Relaxed structures: P63/mmc Ta3AlC2(0001) on Pm-3m YMg(110)

10 cells of Ta3AlC2(0001) on 4 of YMg(110), with [1-100] along [1-10]; the film is strained by +0.8% and −1.3% in the plane and +0.5% along its normal. The learned potential PET-MAD placed the film on the substrate, for up to three pairs of terminations. DFT then relaxed up to 6 Å on each side of the interface, with the rest of the substrate held and the rest of the film rigid, and the same atoms of each slab alone.

The interface (20 Al, 40 C, 20 Mg, 60 Ta and 20 Y atoms), relaxed in r2SCAN+rVV10:
160
Lattice="0 5.3775 0 -15.2098 0 0 0 0 44.8" pbc="T T F"
Mg -13.31 2.679 7.232
Mg -9.508 2.679 7.232
Mg -5.705 2.679 7.232
Mg -1.903 2.679 7.232
Y -11.408 5.367 7.391
Y -7.606 5.367 7.391
Y -3.804 5.367 7.391
Y -0.001 5.367 7.391
Y -11.412 2.687 9.901
Y -7.609 2.687 9.901
Y -3.807 2.687 9.901
Y -0.004 2.687 9.901
Mg -13.309 0 9.988
Mg -9.506 0 9.988
Mg -5.704 0 9.988
Mg -1.901 0 9.988
Y -11.407 0 12.617
Y -7.605 0 12.617
Y -3.803 0 12.617
Y 0 0 12.617
Mg -13.309 2.689 12.617
Mg -9.506 2.689 12.617
Mg -5.704 2.689 12.617
Mg -1.901 2.689 12.617
Mg -9.511 5.313 15.214
Y -15.187 2.635 15.305
Y -11.395 2.634 15.296
Y -7.619 2.632 15.298
Y -3.814 2.635 15.308
Mg -13.276 5.317 15.258
Mg -5.734 5.315 15.279
Mg -1.893 5.313 15.31
Y -11.321 5.198 17.968
Y -7.726 5.21 17.968
Y -15.094 5.317 17.969
Y -3.875 5.353 17.971
Mg -13.128 2.603 18.131
Mg -9.534 2.568 18.149
Mg -5.883 2.625 18.12
Mg -1.861 2.722 18.104
Ta -11.134 1.606 20.644
Ta -1.998 1.436 20.732
Ta -14.197 1.514 20.694
Ta -4.996 1.485 20.707
Ta -8.048 1.592 20.652
Ta -3.487 4.148 20.733
Ta -12.678 4.239 20.678
Ta -6.51 4.223 20.693
Ta -0.504 4.163 20.727
Ta -9.59 4.267 20.655
C -12.642 0.647 21.907
C -6.55 0.634 21.921
C -9.595 0.671 21.883
C -14.163 3.3 21.933
C -11.12 3.349 21.901
C -8.071 3.342 21.907
C -5.028 3.284 21.939
C -3.508 0.578 21.969
C -0.475 0.588 21.96
C -1.991 3.258 21.961
Ta -12.637 2.417 23.239
Ta -9.596 2.427 23.227
Ta -6.555 2.413 23.243
Ta -14.155 5.088 23.245
Ta -11.116 5.111 23.22
Ta -8.076 5.107 23.224
Ta -3.513 2.391 23.26
Ta -0.468 2.395 23.257
Ta -5.036 5.082 23.255
Ta -1.99 5.073 23.278
C -14.15 1.5 24.566
C -11.113 1.511 24.557
C -8.08 1.509 24.558
C -5.04 1.496 24.568
C -1.99 1.491 24.571
C -12.628 4.196 24.563
C -9.597 4.202 24.559
C -6.564 4.193 24.566
C -3.517 4.18 24.573
C -0.462 4.182 24.572
Ta -12.638 0.595 25.83
Ta -9.596 0.595 25.83
Ta -6.554 0.595 25.83
Ta -3.512 0.595 25.83
Ta -0.47 0.595 25.83
Ta -14.159 3.284 25.83
Ta -11.117 3.284 25.83
Ta -8.075 3.284 25.83
Ta -5.033 3.284 25.83
Ta -1.991 3.284 25.83
Al -12.637 2.377 28.056
Al -9.595 2.377 28.056
Al -6.553 2.377 28.056
Al -3.511 2.377 28.056
Al -0.469 2.377 28.056
Al -14.158 5.066 28.056
Al -11.116 5.066 28.056
Al -8.074 5.066 28.056
Al -5.032 5.066 28.056
Al -1.99 5.066 28.056
Ta -12.637 0.596 30.283
Ta -9.596 0.596 30.283
Ta -6.554 0.596 30.283
Ta -3.512 0.596 30.283
Ta -0.47 0.596 30.283
Ta -14.159 3.285 30.283
Ta -11.117 3.285 30.283
Ta -8.075 3.285 30.283
Ta -5.033 3.285 30.283
Ta -1.991 3.285 30.283
C -14.159 1.502 31.557
C -11.117 1.502 31.557
C -8.075 1.502 31.557
C -5.033 1.502 31.557
C -1.991 1.502 31.557
C -12.638 4.191 31.557
C -9.596 4.191 31.557
C -6.554 4.191 31.557
C -3.512 4.191 31.557
C -0.47 4.191 31.557
Ta -12.638 2.405 32.867
Ta -9.596 2.405 32.867
Ta -6.554 2.405 32.867
Ta -3.512 2.405 32.867
Ta -0.47 2.405 32.867
Ta -14.159 5.094 32.867
Ta -11.117 5.094 32.867
Ta -8.075 5.094 32.867
Ta -5.033 5.094 32.867
Ta -1.991 5.094 32.867
C -12.639 0.619 34.18
C -9.597 0.619 34.18
C -6.555 0.619 34.18
C -3.513 0.619 34.18
C -0.471 0.619 34.18
C -14.16 3.308 34.18
C -11.118 3.308 34.18
C -8.076 3.308 34.18
C -5.034 3.308 34.18
C -1.992 3.308 34.18
Ta -14.162 1.527 35.429
Ta -11.12 1.527 35.429
Ta -8.078 1.527 35.429
Ta -5.036 1.527 35.429
Ta -1.994 1.527 35.429
Ta -12.641 4.215 35.429
Ta -9.599 4.215 35.429
Ta -6.557 4.215 35.429
Ta -3.515 4.215 35.429
Ta -0.473 4.215 35.429
Al -12.638 2.423 37.629
Al -9.596 2.423 37.629
Al -6.554 2.423 37.629
Al -3.512 2.423 37.629
Al -0.47 2.423 37.629
Al -14.159 5.112 37.629
Al -11.117 5.112 37.629
Al -8.075 5.112 37.629
Al -5.033 5.112 37.629
Al -1.991 5.112 37.629

The strained slab of P63/mmc Ta3AlC2(0001) alone (20 Al, 40 C and 60 Ta atoms), relaxed in r2SCAN+rVV10:
120
Lattice="0 5.3775 0 -15.2098 0 0 0 0 30.24" pbc="T T F"
Ta -14.152 1.488 6.675
Ta -11.11 1.488 6.675
Ta -8.068 1.488 6.675
Ta -5.026 1.488 6.675
Ta -1.984 1.488 6.675
Ta -12.631 4.176 6.674
Ta -9.589 4.176 6.675
Ta -6.547 4.176 6.674
Ta -3.505 4.176 6.674
Ta -0.463 4.177 6.675
C -12.631 0.578 7.883
C -9.589 0.578 7.884
C -6.547 0.578 7.884
C -3.505 0.578 7.884
C -0.463 0.578 7.884
C -14.152 3.266 7.883
C -11.11 3.266 7.883
C -8.068 3.266 7.883
C -5.026 3.266 7.883
C -1.984 3.266 7.883
Ta -12.631 2.365 9.194
Ta -9.589 2.365 9.194
Ta -6.547 2.366 9.194
Ta -3.505 2.366 9.194
Ta -0.463 2.365 9.194
Ta -14.152 5.053 9.194
Ta -11.11 5.053 9.194
Ta -8.068 5.053 9.194
Ta -5.026 5.053 9.194
Ta -1.984 5.053 9.194
C -14.152 1.456 10.529
C -11.11 1.456 10.529
C -8.068 1.456 10.528
C -5.026 1.456 10.528
C -1.984 1.456 10.528
C -12.631 4.145 10.529
C -9.589 4.145 10.529
C -6.547 4.145 10.529
C -3.505 4.145 10.529
C -0.463 4.145 10.529
Ta -12.631 0.54 11.793
Ta -9.589 0.54 11.793
Ta -6.547 0.54 11.793
Ta -3.505 0.54 11.793
Ta -0.463 0.54 11.793
Ta -14.152 3.229 11.793
Ta -11.11 3.229 11.793
Ta -8.068 3.229 11.793
Ta -5.026 3.229 11.793
Ta -1.984 3.229 11.793
Al -12.631 2.321 14.02
Al -9.589 2.321 14.02
Al -6.547 2.321 14.02
Al -3.505 2.321 14.02
Al -0.463 2.321 14.02
Al -14.152 5.01 14.02
Al -11.11 5.01 14.02
Al -8.068 5.01 14.02
Al -5.026 5.01 14.02
Al -1.984 5.01 14.02
Ta -12.631 0.54 16.246
Ta -9.589 0.54 16.246
Ta -6.547 0.54 16.246
Ta -3.505 0.54 16.246
Ta -0.463 0.54 16.246
Ta -14.152 3.229 16.246
Ta -11.11 3.229 16.246
Ta -8.068 3.229 16.246
Ta -5.026 3.229 16.246
Ta -1.984 3.229 16.246
C -14.152 1.446 17.521
C -11.11 1.446 17.521
C -8.068 1.446 17.521
C -5.026 1.446 17.521
C -1.984 1.446 17.521
C -12.631 4.135 17.521
C -9.589 4.135 17.521
C -6.547 4.135 17.521
C -3.505 4.135 17.521
C -0.463 4.135 17.521
Ta -12.631 2.35 18.83
Ta -9.589 2.35 18.83
Ta -6.547 2.35 18.83
Ta -3.505 2.35 18.83
Ta -0.463 2.35 18.83
Ta -14.152 5.038 18.83
Ta -11.11 5.038 18.83
Ta -8.068 5.038 18.83
Ta -5.026 5.038 18.83
Ta -1.984 5.038 18.83
C -12.633 0.564 20.143
C -9.591 0.564 20.143
C -6.549 0.564 20.143
C -3.507 0.564 20.143
C -0.465 0.564 20.143
C -14.153 3.252 20.143
C -11.112 3.252 20.143
C -8.07 3.252 20.143
C -5.028 3.252 20.143
C -1.986 3.252 20.143
Ta -14.155 1.471 21.393
Ta -11.113 1.471 21.393
Ta -8.071 1.471 21.393
Ta -5.029 1.471 21.393
Ta -1.987 1.471 21.393
Ta -12.634 4.16 21.393
Ta -9.592 4.16 21.393
Ta -6.55 4.16 21.393
Ta -3.508 4.16 21.393
Ta -0.466 4.16 21.393
Al -12.631 2.368 23.592
Al -9.589 2.368 23.592
Al -6.547 2.368 23.592
Al -3.505 2.368 23.592
Al -0.463 2.368 23.592
Al -14.152 5.056 23.592
Al -11.11 5.056 23.592
Al -8.068 5.056 23.592
Al -5.026 5.056 23.592
Al -1.984 5.056 23.592

The interface (20 Al, 40 C, 20 Mg, 60 Ta and 20 Y atoms), relaxed in r2SCAN+rVV10:
160
Lattice="0 5.3775 0 -15.2098 0 0 0 0 43.2" pbc="T T F"
Mg -13.31 2.679 6.516
Mg -9.508 2.679 6.516
Mg -5.705 2.679 6.516
Mg -1.903 2.679 6.516
Y -11.408 5.367 6.676
Y -7.606 5.367 6.676
Y -3.804 5.367 6.676
Y -0.001 5.367 6.676
Y -11.412 2.687 9.185
Y -7.609 2.687 9.185
Y -3.807 2.687 9.185
Y -0.004 2.687 9.185
Mg -13.309 0 9.272
Mg -9.506 0 9.272
Mg -5.704 0 9.272
Mg -1.901 0 9.272
Y -11.407 0 11.901
Y -7.605 0 11.901
Y -3.803 0 11.901
Y 0 0 11.901
Mg -13.309 2.689 11.901
Mg -9.506 2.689 11.901
Mg -5.704 2.689 11.901
Mg -1.901 2.689 11.901
Mg -9.497 0.002 14.52
Mg -5.728 0.007 14.526
Y -7.615 2.68 14.547
Mg -13.317 0.02 14.605
Mg -1.897 0.023 14.618
Y -15.203 2.72 14.614
Y -11.372 2.7 14.565
Y -3.847 2.708 14.573
Y -3.922 0.026 17.237
Y -7.63 5.291 17.168
Y -11.322 5.364 17.216
Y -15.2 0.167 17.403
Mg -9.457 2.627 17.364
Mg -5.804 2.651 17.364
Mg -13.216 2.763 17.35
Mg -1.978 2.794 17.351
Al -7.723 1.719 19.708
Al -6.071 4.296 19.69
Al -9.322 4.35 19.669
Al -1.81 1.311 19.798
Al -13.609 1.373 19.809
Al -10.724 1.632 19.758
Al -4.739 1.554 19.782
Al -0.14 3.798 19.78
Al -3.045 4.034 19.795
Al -12.428 4.113 19.771
Ta -7.718 5.125 21.934
Ta -0.119 2.339 22.019
Ta -12.285 2.403 22.014
Ta -9.245 2.439 21.973
Ta -6.196 2.433 21.979
Ta -3.156 2.386 22.021
Ta -13.823 5.06 22.016
Ta -10.781 5.108 21.963
Ta -4.66 5.095 21.982
Ta -1.627 5.053 22.032
C -9.245 0.626 23.226
C -6.198 0.623 23.233
C -10.763 3.321 23.248
C -7.722 3.332 23.232
C -12.293 0.605 23.257
C -3.15 0.599 23.267
C -0.119 0.589 23.283
C -13.813 3.282 23.269
C -4.679 3.311 23.257
C -1.633 3.275 23.275
Ta -13.805 1.508 24.572
Ta -10.761 1.516 24.562
Ta -7.723 1.519 24.554
Ta -4.684 1.514 24.564
Ta -1.639 1.508 24.576
Ta -12.284 4.203 24.569
Ta -9.242 4.211 24.55
Ta -6.204 4.209 24.555
Ta -3.16 4.199 24.575
Ta -0.117 4.192 24.578
C -12.285 2.419 25.878
C -9.243 2.419 25.878
C -6.201 2.419 25.878
C -3.159 2.419 25.878
C -0.117 2.419 25.878
C -13.806 5.108 25.878
C -10.764 5.108 25.878
C -7.722 5.108 25.878
C -4.68 5.108 25.878
C -1.638 5.108 25.878
Ta -12.285 0.637 27.152
Ta -9.243 0.637 27.152
Ta -6.201 0.637 27.152
Ta -3.159 0.637 27.152
Ta -0.117 0.637 27.152
Ta -13.806 3.326 27.152
Ta -10.764 3.326 27.152
Ta -7.722 3.326 27.152
Ta -4.68 3.326 27.152
Ta -1.638 3.326 27.152
Al -13.806 1.543 29.379
Al -10.764 1.543 29.379
Al -7.722 1.543 29.379
Al -4.68 1.543 29.379
Al -1.638 1.543 29.379
Al -12.285 4.232 29.379
Al -9.243 4.232 29.379
Al -6.201 4.232 29.379
Al -3.159 4.232 29.379
Al -0.117 4.232 29.379
Ta -12.285 0.636 31.606
Ta -9.243 0.636 31.606
Ta -6.201 0.636 31.606
Ta -3.159 0.636 31.606
Ta -0.117 0.636 31.606
Ta -13.806 3.325 31.606
Ta -10.764 3.325 31.606
Ta -7.722 3.325 31.606
Ta -4.68 3.325 31.606
Ta -1.638 3.325 31.606
C -12.283 2.416 32.872
C -9.241 2.416 32.872
C -6.199 2.416 32.872
C -3.157 2.416 32.872
C -0.115 2.416 32.872
C -13.804 5.105 32.872
C -10.762 5.105 32.872
C -7.72 5.105 32.872
C -4.678 5.105 32.872
C -1.636 5.105 32.872
Ta -13.803 1.511 34.198
Ta -10.761 1.511 34.198
Ta -7.719 1.511 34.198
Ta -4.677 1.511 34.198
Ta -1.635 1.511 34.198
Ta -12.282 4.2 34.198
Ta -9.24 4.2 34.198
Ta -6.198 4.2 34.198
Ta -3.156 4.2 34.198
Ta -0.114 4.2 34.198
C -12.281 0.613 35.503
C -9.239 0.613 35.503
C -6.197 0.613 35.503
C -3.156 0.613 35.503
C -0.114 0.613 35.503
C -13.802 3.302 35.503
C -10.761 3.302 35.503
C -7.719 3.302 35.503
C -4.676 3.302 35.503
C -1.635 3.302 35.503
Ta -12.281 2.405 36.748
Ta -9.239 2.405 36.748
Ta -6.197 2.405 36.748
Ta -3.155 2.405 36.748
Ta -0.113 2.405 36.748
Ta -13.802 5.093 36.748
Ta -10.76 5.093 36.748
Ta -7.718 5.093 36.748
Ta -4.676 5.093 36.748
Ta -1.634 5.093 36.748

The strained slab of P63/mmc Ta3AlC2(0001) alone (20 Al, 40 C and 60 Ta atoms), relaxed in r2SCAN+rVV10:
120
Lattice="0 5.3775 0 -15.2098 0 0 0 0 30.24" pbc="T T F"
Al -13.821 1.49 6.625
Al -10.779 1.49 6.625
Al -7.737 1.49 6.625
Al -4.695 1.49 6.625
Al -1.653 1.49 6.625
Al -12.3 4.179 6.625
Al -9.259 4.179 6.626
Al -6.215 4.179 6.625
Al -3.174 4.179 6.625
Al -0.132 4.179 6.625
Ta -12.3 2.397 8.835
Ta -9.258 2.397 8.835
Ta -6.217 2.397 8.835
Ta -3.175 2.397 8.835
Ta -0.133 2.397 8.835
Ta -13.822 5.085 8.835
Ta -10.78 5.086 8.835
Ta -7.738 5.085 8.835
Ta -4.696 5.086 8.835
Ta -1.654 5.086 8.835
C -12.3 0.609 10.101
C -9.258 0.609 10.101
C -6.217 0.609 10.101
C -3.175 0.609 10.101
C -0.133 0.609 10.101
C -13.822 3.297 10.102
C -10.78 3.298 10.101
C -7.738 3.298 10.102
C -4.696 3.298 10.102
C -1.654 3.298 10.102
Ta -13.822 1.511 11.421
Ta -10.78 1.512 11.421
Ta -7.738 1.512 11.421
Ta -4.696 1.512 11.421
Ta -1.654 1.512 11.421
Ta -12.301 4.201 11.421
Ta -9.259 4.201 11.421
Ta -6.217 4.201 11.421
Ta -3.175 4.202 11.421
Ta -0.133 4.202 11.421
C -12.301 2.418 12.718
C -9.259 2.418 12.718
C -6.217 2.418 12.718
C -3.175 2.418 12.718
C -0.133 2.418 12.718
C -13.822 5.107 12.718
C -10.78 5.107 12.718
C -7.738 5.107 12.718
C -4.696 5.107 12.718
C -1.654 5.107 12.718
Ta -12.301 0.636 13.992
Ta -9.259 0.636 13.992
Ta -6.217 0.636 13.992
Ta -3.175 0.636 13.992
Ta -0.133 0.636 13.992
Ta -13.822 3.325 13.992
Ta -10.78 3.325 13.992
Ta -7.738 3.325 13.992
Ta -4.696 3.325 13.992
Ta -1.654 3.325 13.992
Al -13.821 1.542 16.219
Al -10.779 1.542 16.219
Al -7.737 1.542 16.219
Al -4.695 1.542 16.219
Al -1.653 1.542 16.219
Al -12.3 4.231 16.219
Al -9.258 4.231 16.219
Al -6.216 4.231 16.219
Al -3.174 4.231 16.219
Al -0.132 4.231 16.219
Ta -12.3 0.635 18.446
Ta -9.258 0.635 18.446
Ta -6.216 0.635 18.446
Ta -3.175 0.635 18.446
Ta -0.133 0.635 18.446
Ta -13.821 3.324 18.446
Ta -10.779 3.324 18.446
Ta -7.737 3.324 18.446
Ta -4.696 3.324 18.446
Ta -1.653 3.324 18.446
C -12.299 2.415 19.712
C -9.257 2.415 19.712
C -6.215 2.415 19.712
C -3.173 2.415 19.712
C -0.131 2.415 19.712
C -13.819 5.104 19.712
C -10.778 5.104 19.712
C -7.736 5.104 19.712
C -4.694 5.104 19.712
C -1.652 5.104 19.712
Ta -13.818 1.51 21.038
Ta -10.776 1.51 21.038
Ta -7.734 1.51 21.038
Ta -4.692 1.51 21.038
Ta -1.651 1.51 21.038
Ta -12.297 4.199 21.038
Ta -9.255 4.199 21.038
Ta -6.213 4.199 21.038
Ta -3.171 4.199 21.038
Ta -0.13 4.199 21.038
C -12.297 0.612 22.343
C -9.255 0.612 22.343
C -6.213 0.612 22.343
C -3.171 0.612 22.343
C -0.129 0.612 22.343
C -13.818 3.301 22.343
C -10.776 3.301 22.343
C -7.734 3.301 22.343
C -4.692 3.301 22.343
C -1.65 3.301 22.343
Ta -12.296 2.404 23.588
Ta -9.254 2.404 23.588
Ta -6.212 2.404 23.588
Ta -3.17 2.404 23.588
Ta -0.128 2.404 23.588
Ta -13.817 5.092 23.588
Ta -10.775 5.092 23.588
Ta -7.733 5.092 23.588
Ta -4.691 5.092 23.588
Ta -1.649 5.092 23.588
